Relaxed structures from a DFT study of an adlayer of atomic N on Si/Ti-terminated C54-TiSi2(131) (axes a < b < c)

They can include metastable forms and reference structures, such as a clean host or a free molecule. Learned potentials proposed many of the starting structures, and made any amorphous part.

A slab (NSi48Ti24), relaxed in rev-vdW-DF2 with the first 36 atoms held:
73
Lattice="11.2998 0 0 -0.3276 9.7828 0 0 0 22.5" pbc="T T F"
Ti 2.534 0.134 6.02
Si -0.004 1.211 6
Si 8.731 2.317 6.04
Ti 6.192 3.394 6.02
Si 3.653 4.472 6
Si 1.088 5.578 6.04
Ti 9.849 6.655 6.02
Si 7.311 7.733 6
Si 4.746 8.839 6.04
Si 6.667 0.95 6.576
Si 4.103 2.057 6.615
Ti 1.564 3.134 6.596
Si 10.325 4.211 6.576
Si 7.76 5.317 6.615
Ti 5.221 6.395 6.596
Si 2.682 7.472 6.576
Si 0.117 8.578 6.615
Ti 8.879 9.656 6.596
Si 4.083 0.167 8.302
Si 1.518 1.274 8.342
Ti 10.279 2.351 8.322
Si 7.74 3.428 8.302
Si 5.175 4.535 8.342
Ti 2.636 5.612 8.322
Si 0.098 6.689 8.302
Si 8.832 7.796 8.342
Ti 6.294 8.873 8.322
Si 8.189 1.013 8.918
Ti 5.651 2.09 8.898
Si 3.112 3.168 8.878
Si 0.547 4.274 8.918
Ti 9.308 5.351 8.898
Si 6.769 6.428 8.878
Si 4.204 7.535 8.918
Ti 1.666 8.612 8.898
Si 10.427 9.69 8.878
Si 0.514 2.39 10.616
Si 4.174 5.645 10.612
Si 7.821 8.913 10.624
Si 5.593 0.253 10.679
Ti 3.041 1.328 10.679
Si 9.244 3.502 10.659
Ti 6.693 4.583 10.66
Si 1.614 6.777 10.678
Ti 10.359 7.849 10.68
Si 10.863 5.387 11.138
Ti 9.721 1.031 11.231
Si 7.213 2.142 11.189
Ti 2.081 4.31 11.233
Ti 5.739 7.564 11.222
Si 3.235 8.676 11.182
Si 0.941 0.012 11.296
Si 4.606 3.26 11.287
Si 8.244 6.533 11.261
Si 8.262 4.55 12.8
Ti 7.137 0.263 12.881
Si 4.681 1.275 12.904
Si 2.014 2.445 12.943
Ti 3.183 6.809 12.873
Si 0.69 7.835 12.886
Ti 10.781 3.624 13.022
Si 5.651 5.727 12.995
Si 9.294 8.957 12.986
Ti 2.542 0.012 13.471
Si 11.261 1.03 13.49
Si 8.713 2.12 13.511
Ti 6.205 3.25 13.461
Si 3.684 4.303 13.499
Ti 9.906 6.395 13.512
Si 7.268 7.561 13.525
Si 4.759 8.636 13.545
Si 1.29 5.453 13.569
N 11.088 5.048 14.329

A slab (NSi48Ti24), relaxed in rev-vdW-DF2 with the first 36 atoms held:
73
Lattice="11.2998 0 0 -0.3276 9.7828 0 0 0 22.5" pbc="T T F"
Ti 2.534 0.134 6.02
Si -0.004 1.211 6
Si 8.731 2.317 6.04
Ti 6.192 3.394 6.02
Si 3.653 4.472 6
Si 1.088 5.578 6.04
Ti 9.849 6.655 6.02
Si 7.311 7.733 6
Si 4.746 8.839 6.04
Si 6.667 0.95 6.576
Si 4.103 2.057 6.615
Ti 1.564 3.134 6.596
Si 10.325 4.211 6.576
Si 7.76 5.317 6.615
Ti 5.221 6.395 6.596
Si 2.682 7.472 6.576
Si 0.117 8.578 6.615
Ti 8.879 9.656 6.596
Si 4.083 0.167 8.302
Si 1.518 1.274 8.342
Ti 10.279 2.351 8.322
Si 7.74 3.428 8.302
Si 5.175 4.535 8.342
Ti 2.636 5.612 8.322
Si 0.098 6.689 8.302
Si 8.832 7.796 8.342
Ti 6.294 8.873 8.322
Si 8.189 1.013 8.918
Ti 5.651 2.09 8.898
Si 3.112 3.168 8.878
Si 0.547 4.274 8.918
Ti 9.308 5.351 8.898
Si 6.769 6.428 8.878
Si 4.204 7.535 8.918
Ti 1.666 8.612 8.898
Si 10.427 9.69 8.878
Si 0.518 2.387 10.601
Si 4.166 5.647 10.641
Si 7.833 8.913 10.616
Si 5.614 0.262 10.668
Ti 3.043 1.324 10.672
Si 9.246 3.513 10.67
Ti 6.706 4.584 10.654
Si 1.61 6.773 10.692
Ti 10.36 7.845 10.69
Ti 9.726 1.043 11.215
Si 7.223 2.157 11.184
Si 10.878 5.4 11.189
Ti 5.756 7.568 11.201
Si 3.257 8.685 11.16
Si 0.946 0.004 11.261
Si 4.611 3.273 11.25
Ti 2.077 4.296 11.3
Si 8.262 6.518 11.276
Ti 7.136 0.281 12.873
Si 4.694 1.255 12.873
Si 1.901 2.375 12.936
Ti 10.764 3.477 12.852
Si 8.33 4.546 12.903
Si 5.714 5.716 12.922
Ti 3.152 6.832 12.91
Si 0.673 7.821 12.892
Si 9.273 8.995 12.976
Ti 6.176 3.279 13.449
Ti 9.847 6.535 13.441
Ti 2.242 9.75 13.444
Si 11.233 1.021 13.526
Si 8.722 2.112 13.531
Si 7.282 7.598 13.492
Si 4.793 8.635 13.503
Si 3.659 3.98 13.62
Si 0.889 5.356 13.662
N 2.609 5.345 14.043

A slab (N4Si48Ti24), relaxed in rev-vdW-DF2 with the first 36 atoms held:
76
Lattice="11.2998 0 0 -0.3276 9.7828 0 0 0 22.5" pbc="T T F"
Ti 2.534 0.134 6.02
Si -0.004 1.211 6
Si 8.731 2.317 6.04
Ti 6.192 3.394 6.02
Si 3.653 4.472 6
Si 1.088 5.578 6.04
Ti 9.849 6.655 6.02
Si 7.311 7.733 6
Si 4.746 8.839 6.04
Si 6.667 0.95 6.576
Si 4.103 2.057 6.615
Ti 1.564 3.134 6.596
Si 10.325 4.211 6.576
Si 7.76 5.317 6.615
Ti 5.221 6.395 6.596
Si 2.682 7.472 6.576
Si 0.117 8.578 6.615
Ti 8.879 9.656 6.596
Si 4.083 0.167 8.302
Si 1.518 1.274 8.342
Ti 10.279 2.351 8.322
Si 7.74 3.428 8.302
Si 5.175 4.535 8.342
Ti 2.636 5.612 8.322
Si 0.098 6.689 8.302
Si 8.832 7.796 8.342
Ti 6.294 8.873 8.322
Si 8.189 1.013 8.918
Ti 5.651 2.09 8.898
Si 3.112 3.168 8.878
Si 0.547 4.274 8.918
Ti 9.308 5.351 8.898
Si 6.769 6.428 8.878
Si 4.204 7.535 8.918
Ti 1.666 8.612 8.898
Si 10.427 9.69 8.878
Si 5.589 0.225 10.634
Ti 3.038 1.317 10.646
Si 0.501 2.392 10.602
Si 9.237 3.482 10.638
Ti 6.695 4.589 10.643
Si 1.597 6.745 10.636
Si 7.826 8.917 10.609
Si 4.154 5.656 10.659
Ti 10.364 7.847 10.678
Si 7.182 2.139 11.139
Si 10.826 5.394 11.136
Si 3.211 8.644 11.147
Si 0.913 0.04 11.291
Ti 9.704 1.031 11.267
Si 4.574 3.292 11.256
Ti 2.045 4.296 11.281
Si 8.232 6.55 11.274
Ti 5.736 7.56 11.264
Si 4.631 1.294 12.736
Si 8.249 4.554 12.757
Si 0.666 7.779 12.775
Ti 7.197 0.382 12.987
Si 2.024 2.389 12.961
Ti 10.806 3.601 12.97
Si 5.743 5.647 12.974
Si 9.389 8.951 13.022
Ti 3.22 6.919 13.116
Ti 6.232 3.135 13.527
Ti 9.885 6.398 13.527
Si 7.363 7.55 13.512
Ti 2.269 9.666 13.5
Si 0.026 1.029 13.559
Si 8.905 2.216 13.586
Si 1.159 5.411 13.604
Si 4.961 8.761 13.564
Si 3.733 4.052 13.73
N 2.735 5.375 14.309
N 7.416 1.781 14.351
N 10.959 5.008 14.357
N 3.476 8.41 14.367

A slab (N4Si48Ti24), relaxed in rev-vdW-DF2 with the first 36 atoms held:
76
Lattice="11.2998 0 0 -0.3276 9.7828 0 0 0 22.5" pbc="T T F"
Ti 2.534 0.134 6.02
Si -0.004 1.211 6
Si 8.731 2.317 6.04
Ti 6.192 3.394 6.02
Si 3.653 4.472 6
Si 1.088 5.578 6.04
Ti 9.849 6.655 6.02
Si 7.311 7.733 6
Si 4.746 8.839 6.04
Si 6.667 0.95 6.576
Si 4.103 2.057 6.615
Ti 1.564 3.134 6.596
Si 10.325 4.211 6.576
Si 7.76 5.317 6.615
Ti 5.221 6.395 6.596
Si 2.682 7.472 6.576
Si 0.117 8.578 6.615
Ti 8.879 9.656 6.596
Si 4.083 0.167 8.302
Si 1.518 1.274 8.342
Ti 10.279 2.351 8.322
Si 7.74 3.428 8.302
Si 5.175 4.535 8.342
Ti 2.636 5.612 8.322
Si 0.098 6.689 8.302
Si 8.832 7.796 8.342
Ti 6.294 8.873 8.322
Si 8.189 1.013 8.918
Ti 5.651 2.09 8.898
Si 3.112 3.168 8.878
Si 0.547 4.274 8.918
Ti 9.308 5.351 8.898
Si 6.769 6.428 8.878
Si 4.204 7.535 8.918
Ti 1.666 8.612 8.898
Si 10.427 9.69 8.878
Si 5.589 0.224 10.639
Si 9.241 3.495 10.645
Si 4.154 5.656 10.596
Si 7.81 8.913 10.59
Ti 3.041 1.324 10.671
Si 0.5 2.383 10.659
Ti 6.699 4.593 10.659
Si 1.589 6.754 10.656
Ti 10.336 7.859 10.666
Si 7.188 2.137 11.137
Si 10.838 5.407 11.135
Si 3.222 8.639 11.129
Si 0.626 9.757 11.179
Ti 9.703 1.034 11.258
Si 4.576 3.307 11.285
Ti 2.054 4.293 11.286
Si 8.215 6.561 11.308
Ti 5.72 7.551 11.265
Si 4.615 1.304 12.762
Si 8.278 4.537 12.775
Si 0.605 7.836 12.794
Ti 7.175 0.365 12.996
Si 2.21 2.443 13.02
Ti 10.81 3.674 12.974
Si 5.726 5.668 13.004
Ti 3.203 6.872 13.012
Si 9.38 8.916 13.047
Ti 6.239 3.135 13.521
Ti 9.9 6.375 13.532
Ti 2.27 9.659 13.525
Si 8.851 2.253 13.607
Si 3.72 4.314 13.583
Si 1.265 5.484 13.575
Si 7.341 7.528 13.567
Si 4.925 8.73 13.56
Si 10.967 1.047 13.685
N 1.324 1.387 14.123
N 3.443 8.284 14.342
N 7.364 1.751 14.356
N 11.09 5.044 14.361

A slab (N4Si48Ti24), relaxed in rev-vdW-DF2 with the first 36 atoms held:
76
Lattice="11.2998 0 0 -0.3276 9.7828 0 0 0 22.5" pbc="T T F"
Ti 2.534 0.134 6.02
Si -0.004 1.211 6
Si 8.731 2.317 6.04
Ti 6.192 3.394 6.02
Si 3.653 4.472 6
Si 1.088 5.578 6.04
Ti 9.849 6.655 6.02
Si 7.311 7.733 6
Si 4.746 8.839 6.04
Si 6.667 0.95 6.576
Si 4.103 2.057 6.615
Ti 1.564 3.134 6.596
Si 10.325 4.211 6.576
Si 7.76 5.317 6.615
Ti 5.221 6.395 6.596
Si 2.682 7.472 6.576
Si 0.117 8.578 6.615
Ti 8.879 9.656 6.596
Si 4.083 0.167 8.302
Si 1.518 1.274 8.342
Ti 10.279 2.351 8.322
Si 7.74 3.428 8.302
Si 5.175 4.535 8.342
Ti 2.636 5.612 8.322
Si 0.098 6.689 8.302
Si 8.832 7.796 8.342
Ti 6.294 8.873 8.322
Si 8.189 1.013 8.918
Ti 5.651 2.09 8.898
Si 3.112 3.168 8.878
Si 0.547 4.274 8.918
Ti 9.308 5.351 8.898
Si 6.769 6.428 8.878
Si 4.204 7.535 8.918
Ti 1.666 8.612 8.898
Si 10.427 9.69 8.878
Si 5.583 0.244 10.649
Si 0.504 2.396 10.596
Ti 6.686 4.589 10.639
Si 4.149 5.654 10.649
Ti 3.042 1.318 10.653
Si 9.231 3.497 10.657
Si 1.603 6.764 10.657
Ti 10.378 7.843 10.698
Si 7.822 8.914 10.671
Si 7.183 2.144 11.143
Si 10.857 5.384 11.123
Si 8.271 6.497 11.15
Si 4.582 3.273 11.244
Ti 5.738 7.568 11.222
Si 3.228 8.659 11.165
Si 0.934 0.043 11.288
Ti 9.701 1.04 11.278
Ti 2.051 4.309 11.268
Si 4.625 1.267 12.784
Si 8.219 4.593 12.783
Si 0.704 7.817 12.848
Si 2.051 2.429 12.948
Ti 7.124 0.403 12.983
Ti 10.805 3.595 12.985
Si 5.735 5.647 12.971
Ti 3.209 6.8 12.959
Si 9.49 8.977 12.997
Ti 2.208 9.78 13.438
Ti 6.224 3.125 13.527
Ti 9.889 6.428 13.522
Si 0.055 1.067 13.551
Si 8.862 2.236 13.565
Si 1.154 5.429 13.601
Si 4.7 8.708 13.582
Si 3.742 4.136 13.728
Si 6.873 7.603 13.678
N 8.556 7.931 14.068
N 2.732 5.456 14.345
N 7.401 1.777 14.363
N 10.95 5.013 14.351

A slab (N4Si48Ti24), relaxed in rev-vdW-DF2 with the first 36 atoms held:
76
Lattice="11.2998 0 0 -0.3276 9.7828 0 0 0 22.5" pbc="T T F"
Ti 2.534 0.134 6.02
Si -0.004 1.211 6
Si 8.731 2.317 6.04
Ti 6.192 3.394 6.02
Si 3.653 4.472 6
Si 1.088 5.578 6.04
Ti 9.849 6.655 6.02
Si 7.311 7.733 6
Si 4.746 8.839 6.04
Si 6.667 0.95 6.576
Si 4.103 2.057 6.615
Ti 1.564 3.134 6.596
Si 10.325 4.211 6.576
Si 7.76 5.317 6.615
Ti 5.221 6.395 6.596
Si 2.682 7.472 6.576
Si 0.117 8.578 6.615
Ti 8.879 9.656 6.596
Si 4.083 0.167 8.302
Si 1.518 1.274 8.342
Ti 10.279 2.351 8.322
Si 7.74 3.428 8.302
Si 5.175 4.535 8.342
Ti 2.636 5.612 8.322
Si 0.098 6.689 8.302
Si 8.832 7.796 8.342
Ti 6.294 8.873 8.322
Si 8.189 1.013 8.918
Ti 5.651 2.09 8.898
Si 3.112 3.168 8.878
Si 0.547 4.274 8.918
Ti 9.308 5.351 8.898
Si 6.769 6.428 8.878
Si 4.204 7.535 8.918
Ti 1.666 8.612 8.898
Si 10.427 9.69 8.878
Si 5.584 0.234 10.645
Si 0.497 2.395 10.596
Si 4.152 5.652 10.591
Si 1.603 6.746 10.64
Ti 3.041 1.332 10.659
Si 9.231 3.493 10.656
Ti 6.678 4.597 10.666
Ti 10.355 7.845 10.672
Si 7.815 8.905 10.659
Si 7.179 2.146 11.135
Si 10.865 5.377 11.127
Si 3.203 8.658 11.137
Si 8.268 6.495 11.178
Si 0.918 0.046 11.286
Ti 9.695 1.032 11.287
Si 4.557 3.299 11.307
Ti 2.062 4.29 11.264
Ti 5.718 7.556 11.258
Si 4.62 1.276 12.774
Si 8.246 4.575 12.794
Si 0.63 7.826 12.762
Ti 7.152 0.415 12.974
Si 2.067 2.408 13.005
Ti 10.845 3.611 13.012
Si 5.725 5.656 13.049
Ti 3.189 6.887 12.997
Si 9.523 8.965 13.021
Ti 6.242 3.113 13.531
Ti 9.911 6.397 13.524
Ti 2.253 9.656 13.521
Si 0.062 1.054 13.582
Si 8.906 2.222 13.575
Si 3.684 4.268 13.564
Si 1.268 5.468 13.56
Si 4.865 8.774 13.606
Si 6.982 7.57 13.686
N 8.639 7.906 14.124
N 11.085 5.022 14.341
N 7.431 1.783 14.362
N 3.379 8.273 14.355

A slab (N6Si48Ti24), relaxed in rev-vdW-DF2 with the first 36 atoms held:
78
Lattice="11.2998 0 0 -0.3276 9.7828 0 0 0 22.5" pbc="T T F"
Ti 2.534 0.134 6.02
Si -0.004 1.211 6
Si 8.731 2.317 6.04
Ti 6.192 3.394 6.02
Si 3.653 4.472 6
Si 1.088 5.578 6.04
Ti 9.849 6.655 6.02
Si 7.311 7.733 6
Si 4.746 8.839 6.04
Si 6.667 0.95 6.576
Si 4.103 2.057 6.615
Ti 1.564 3.134 6.596
Si 10.325 4.211 6.576
Si 7.76 5.317 6.615
Ti 5.221 6.395 6.596
Si 2.682 7.472 6.576
Si 0.117 8.578 6.615
Ti 8.879 9.656 6.596
Si 4.083 0.167 8.302
Si 1.518 1.274 8.342
Ti 10.279 2.351 8.322
Si 7.74 3.428 8.302
Si 5.175 4.535 8.342
Ti 2.636 5.612 8.322
Si 0.098 6.689 8.302
Si 8.832 7.796 8.342
Ti 6.294 8.873 8.322
Si 8.189 1.013 8.918
Ti 5.651 2.09 8.898
Si 3.112 3.168 8.878
Si 0.547 4.274 8.918
Ti 9.308 5.351 8.898
Si 6.769 6.428 8.878
Si 4.204 7.535 8.918
Ti 1.666 8.612 8.898
Si 10.427 9.69 8.878
Si 0.485 2.41 10.527
Si 5.595 0.197 10.605
Ti 3.04 1.294 10.614
Si 9.253 3.465 10.624
Si 4.171 5.655 10.626
Si 7.807 8.911 10.589
Ti 6.701 4.574 10.674
Si 1.573 6.783 10.68
Ti 10.357 7.854 10.674
Si 7.221 2.095 11.116
Si 3.195 8.666 11.145
Si 0.915 0.038 11.221
Si 10.831 5.412 11.164
Ti 9.724 1.016 11.251
Si 4.563 3.276 11.255
Si 8.217 6.567 11.297
Ti 5.698 7.552 11.348
Ti 2.077 4.333 11.394
Si 8.309 4.536 12.71
Si 4.571 1.381 12.804
Si 1.819 2.252 12.789
Si 0.611 7.859 12.834
Ti 7.174 0.32 13.012
Ti 10.774 3.563 12.989
Ti 3.177 6.97 13.008
Si 9.387 8.936 13.007
Si 5.862 5.645 13.101
Ti 6.409 3.091 13.499
Si 0.956 5.551 13.464
Ti 9.842 6.396 13.544
Si 8.948 2.093 13.566
Si 7.382 7.528 13.588
Si 4.899 8.763 13.597
Ti 2.28 9.74 13.587
Si 11.265 0.962 13.682
N 2.584 5.155 13.731
Si 3.655 3.817 13.753
N 3.225 2.131 14.072
N 5.172 4.457 14.238
N 7.47 1.678 14.366
N 10.926 4.942 14.368
N 3.41 8.345 14.374

A slab (N6Si48Ti24), relaxed in rev-vdW-DF2 with the first 36 atoms held:
78
Lattice="11.2998 0 0 -0.3276 9.7828 0 0 0 22.5" pbc="T T F"
Ti 2.534 0.134 6.02
Si -0.004 1.211 6
Si 8.731 2.317 6.04
Ti 6.192 3.394 6.02
Si 3.653 4.472 6
Si 1.088 5.578 6.04
Ti 9.849 6.655 6.02
Si 7.311 7.733 6
Si 4.746 8.839 6.04
Si 6.667 0.95 6.576
Si 4.103 2.057 6.615
Ti 1.564 3.134 6.596
Si 10.325 4.211 6.576
Si 7.76 5.317 6.615
Ti 5.221 6.395 6.596
Si 2.682 7.472 6.576
Si 0.117 8.578 6.615
Ti 8.879 9.656 6.596
Si 4.083 0.167 8.302
Si 1.518 1.274 8.342
Ti 10.279 2.351 8.322
Si 7.74 3.428 8.302
Si 5.175 4.535 8.342
Ti 2.636 5.612 8.322
Si 0.098 6.689 8.302
Si 8.832 7.796 8.342
Ti 6.294 8.873 8.322
Si 8.189 1.013 8.918
Ti 5.651 2.09 8.898
Si 3.112 3.168 8.878
Si 0.547 4.274 8.918
Ti 9.308 5.351 8.898
Si 6.769 6.428 8.878
Si 4.204 7.535 8.918
Ti 1.666 8.612 8.898
Si 10.427 9.69 8.878
Si 5.573 0.222 10.638
Si 0.483 2.407 10.577
Si 9.231 3.488 10.634
Si 7.814 8.894 10.635
Ti 3.034 1.337 10.667
Ti 6.681 4.589 10.671
Si 4.133 5.653 10.72
Si 1.586 6.763 10.651
Ti 10.361 7.857 10.676
Si 7.204 2.116 11.108
Si 10.838 5.402 11.113
Si 3.199 8.661 11.142
Si 4.596 3.255 11.19
Si 8.26 6.509 11.163
Si 0.91 0.062 11.267
Ti 9.694 1.034 11.259
Ti 2.023 4.305 11.279
Ti 5.712 7.554 11.32
Si 4.65 1.299 12.759
Si 8.255 4.573 12.751
Si 0.621 7.836 12.769
Ti 7.192 0.339 12.943
Si 2.099 2.417 13.009
Ti 10.799 3.595 12.966
Si 9.55 9.001 13.021
Si 5.923 5.643 13.122
Ti 3.126 7.011 13.132
Ti 6.338 3.05 13.521
Ti 9.865 6.437 13.514
Ti 2.24 9.715 13.482
Si 0.043 1.076 13.595
Si 8.929 2.154 13.567
Si 1.021 5.501 13.561
Si 4.887 8.81 13.646
Si 3.461 4.208 13.817
Si 6.982 7.611 13.825
N 8.659 7.975 14.135
N 5.111 4.468 14.176
N 10.859 4.989 14.346
N 7.472 1.677 14.357
N 2.535 5.535 14.378
N 3.379 8.453 14.406

A slab (N6Si48Ti24), relaxed in rev-vdW-DF2 with the first 36 atoms held:
78
Lattice="11.2998 0 0 -0.3276 9.7828 0 0 0 22.5" pbc="T T F"
Ti 2.534 0.134 6.02
Si -0.004 1.211 6
Si 8.731 2.317 6.04
Ti 6.192 3.394 6.02
Si 3.653 4.472 6
Si 1.088 5.578 6.04
Ti 9.849 6.655 6.02
Si 7.311 7.733 6
Si 4.746 8.839 6.04
Si 6.667 0.95 6.576
Si 4.103 2.057 6.615
Ti 1.564 3.134 6.596
Si 10.325 4.211 6.576
Si 7.76 5.317 6.615
Ti 5.221 6.395 6.596
Si 2.682 7.472 6.576
Si 0.117 8.578 6.615
Ti 8.879 9.656 6.596
Si 4.083 0.167 8.302
Si 1.518 1.274 8.342
Ti 10.279 2.351 8.322
Si 7.74 3.428 8.302
Si 5.175 4.535 8.342
Ti 2.636 5.612 8.322
Si 0.098 6.689 8.302
Si 8.832 7.796 8.342
Ti 6.294 8.873 8.322
Si 8.189 1.013 8.918
Ti 5.651 2.09 8.898
Si 3.112 3.168 8.878
Si 0.547 4.274 8.918
Ti 9.308 5.351 8.898
Si 6.769 6.428 8.878
Si 4.204 7.535 8.918
Ti 1.666 8.612 8.898
Si 10.427 9.69 8.878
Si 0.484 2.398 10.581
Si 9.233 3.481 10.631
Si 1.591 6.751 10.638
Si 5.568 0.244 10.657
Ti 3.041 1.343 10.668
Ti 6.683 4.593 10.686
Si 4.14 5.663 10.691
Ti 10.359 7.848 10.673
Si 7.797 8.897 10.709
Si 7.226 2.127 11.123
Si 10.855 5.375 11.105
Si 3.181 8.676 11.133
Si 4.595 3.274 11.22
Si 8.265 6.506 11.164
Si 0.913 0.058 11.252
Ti 9.706 1.025 11.274
Ti 2.042 4.293 11.255
Ti 5.681 7.568 11.333
Si 0.636 7.808 12.722
Si 4.651 1.317 12.791
Si 8.292 4.551 12.755
Ti 7.121 0.323 12.931
Si 2.087 2.413 12.986
Ti 10.778 3.543 12.972
Si 9.542 8.969 13.042
Si 5.973 5.705 13.118
Ti 3.108 6.987 13.094
Ti 6.299 3.169 13.424
Si 8.754 2.134 13.528
Si 1.045 5.432 13.524
Ti 9.946 6.365 13.49
Ti 2.197 9.707 13.486
Si -0.02 1.071 13.58
Si 4.746 8.812 13.639
Si 3.525 4.161 13.781
Si 7.153 7.569 13.984
N 5.149 4.54 14.195
N 8.822 7.838 14.192
N 10.911 4.92 14.349
N 2.568 5.485 14.305
N 3.266 8.424 14.418
N 6.252 8.938 14.498

A slab (N8Si48Ti24), relaxed in rev-vdW-DF2 with the first 36 atoms held:
80
Lattice="11.2998 0 0 -0.3276 9.7828 0 0 0 22.5" pbc="T T F"
Ti 2.534 0.134 6.02
Si -0.004 1.211 6
Si 8.731 2.317 6.04
Ti 6.192 3.394 6.02
Si 3.653 4.472 6
Si 1.088 5.578 6.04
Ti 9.849 6.655 6.02
Si 7.311 7.733 6
Si 4.746 8.839 6.04
Si 6.667 0.95 6.576
Si 4.103 2.057 6.615
Ti 1.564 3.134 6.596
Si 10.325 4.211 6.576
Si 7.76 5.317 6.615
Ti 5.221 6.395 6.596
Si 2.682 7.472 6.576
Si 0.117 8.578 6.615
Ti 8.879 9.656 6.596
Si 4.083 0.167 8.302
Si 1.518 1.274 8.342
Ti 10.279 2.351 8.322
Si 7.74 3.428 8.302
Si 5.175 4.535 8.342
Ti 2.636 5.612 8.322
Si 0.098 6.689 8.302
Si 8.832 7.796 8.342
Ti 6.294 8.873 8.322
Si 8.189 1.013 8.918
Ti 5.651 2.09 8.898
Si 3.112 3.168 8.878
Si 0.547 4.274 8.918
Ti 9.308 5.351 8.898
Si 6.769 6.428 8.878
Si 4.204 7.535 8.918
Ti 1.666 8.612 8.898
Si 10.427 9.69 8.878
Si 0.475 2.398 10.515
Si 5.588 0.209 10.614
Ti 3.053 1.303 10.61
Si 9.237 3.468 10.633
Si 4.168 5.647 10.586
Ti 6.696 4.583 10.687
Si 1.589 6.769 10.651
Ti 10.367 7.846 10.681
Si 7.786 8.912 10.722
Si 7.203 2.099 11.113
Si 10.877 5.388 11.127
Si 3.179 8.678 11.124
Si 0.933 0.038 11.197
Si 8.249 6.526 11.188
Ti 9.712 1.02 11.307
Si 4.561 3.287 11.276
Ti 2.077 4.309 11.337
Ti 5.659 7.548 11.343
Si 8.313 4.585 12.731
Si 4.575 1.35 12.809
Si 1.796 2.227 12.771
Si 0.641 7.857 12.781
Ti 3.18 6.92 12.939
Ti 10.798 3.542 12.986
Ti 7.13 0.413 13.114
Si 9.578 8.949 13.051
Si 5.903 5.649 13.156
Si 1.001 5.52 13.421
Ti 6.375 3.136 13.458
Ti 9.943 6.375 13.521
Si 8.918 2.171 13.551
N 2.624 5.085 13.603
Si 4.703 8.77 13.59
Ti 2.271 9.751 13.614
Si 11.26 1.045 13.802
Si 3.714 3.779 13.761
Si 7.159 7.461 14.001
N 3.174 2.13 14.056
N 8.809 7.845 14.2
N 5.182 4.471 14.309
N 7.463 1.828 14.393
N 10.998 4.909 14.357
N 3.225 8.26 14.359
N 6.189 8.786 14.446

A slab (N8Si48Ti24), relaxed in rev-vdW-DF2 with the first 36 atoms held:
80
Lattice="11.2998 0 0 -0.3276 9.7828 0 0 0 22.5" pbc="T T F"
Ti 2.534 0.134 6.02
Si -0.004 1.211 6
Si 8.731 2.317 6.04
Ti 6.192 3.394 6.02
Si 3.653 4.472 6
Si 1.088 5.578 6.04
Ti 9.849 6.655 6.02
Si 7.311 7.733 6
Si 4.746 8.839 6.04
Si 6.667 0.95 6.576
Si 4.103 2.057 6.615
Ti 1.564 3.134 6.596
Si 10.325 4.211 6.576
Si 7.76 5.317 6.615
Ti 5.221 6.395 6.596
Si 2.682 7.472 6.576
Si 0.117 8.578 6.615
Ti 8.879 9.656 6.596
Si 4.083 0.167 8.302
Si 1.518 1.274 8.342
Ti 10.279 2.351 8.322
Si 7.74 3.428 8.302
Si 5.175 4.535 8.342
Ti 2.636 5.612 8.322
Si 0.098 6.689 8.302
Si 8.832 7.796 8.342
Ti 6.294 8.873 8.322
Si 8.189 1.013 8.918
Ti 5.651 2.09 8.898
Si 3.112 3.168 8.878
Si 0.547 4.274 8.918
Ti 9.308 5.351 8.898
Si 6.769 6.428 8.878
Si 4.204 7.535 8.918
Ti 1.666 8.612 8.898
Si 10.427 9.69 8.878
Si 5.567 0.216 10.609
Si 0.495 2.403 10.59
Si 9.263 3.441 10.559
Si 1.569 6.769 10.639
Ti 3.051 1.331 10.673
Ti 6.683 4.595 10.678
Si 4.122 5.646 10.728
Ti 10.347 7.886 10.73
Si 7.788 8.917 10.744
Si 7.194 2.097 11.105
Si 10.823 5.417 11.103
Si 3.194 8.649 11.109
Si 4.598 3.255 11.21
Si 8.24 6.535 11.172
Si 0.937 0.064 11.25
Ti 9.708 1.024 11.322
Ti 2.01 4.314 11.282
Ti 5.66 7.542 11.263
Si 8.347 4.439 12.57
Si 4.681 1.28 12.748
Si 0.661 7.806 12.739
Ti 10.819 3.622 12.934
Si 2.195 2.446 13.018
Ti 7.197 0.422 13.114
Ti 3.081 6.957 13.073
Si 6.112 5.761 13.188
Si 9.775 9.086 13.196
Ti 6.294 3.099 13.466
Ti 2.263 9.692 13.485
Si 0.15 1.212 13.6
Si 8.975 2.192 13.617
Si 1.049 5.491 13.615
Ti 9.71 6.348 13.575
Si 4.973 8.564 13.597
Si 3.552 4.25 13.786
N 5.188 4.583 14.146
N 7.575 6.126 14.186
N 10.863 5.032 14.343
N 3.427 8.433 14.324
N 7.474 1.864 14.388
N 2.573 5.517 14.403
N 6.383 8.803 14.548
N 9.249 8.156 14.553
Si 7.637 7.729 14.666
